Relaxed structures: Ni2In3 with Zn on 3 of 8 Ni sites and Al on 2 of 12 In sites

The cell and atoms relaxed within their starting symmetry. The learned potential PET-MAD chose the sites of any additives.

The crystal (Al2In10Ni5Zn3), relaxed in r2SCAN:
20
Lattice="6.9204 -0.3466 -0.2256 2.3683 6.5235 0.2587 2.4412 2.265 8.1976" pbc="T T T"
Zn 4.838 1.916 0.616
In 2.416 3.288 0.776
In 2.837 0.261 1.225
Zn 7.175 1.632 1.672
In 4.953 3.93 2.576
Ni 3.058 6.018 2.785
In 8.279 3.776 3.137
In 7.699 6.699 3.313
Ni 5.313 6.105 4.045
Ni 6.347 2.394 4.149
Al 10.496 7.298 4.354
Al 3.519 4.848 4.998
In 3.937 1.827 5.086
Ni 8.719 2.815 5.549
In 6.478 4.548 5.746
Ni 4.636 6.535 6.531
In 9.07 8.02 6.879
In 9.268 4.928 7.171
Zn 6.976 6.626 7.688
In 4.875 8.609 8.369
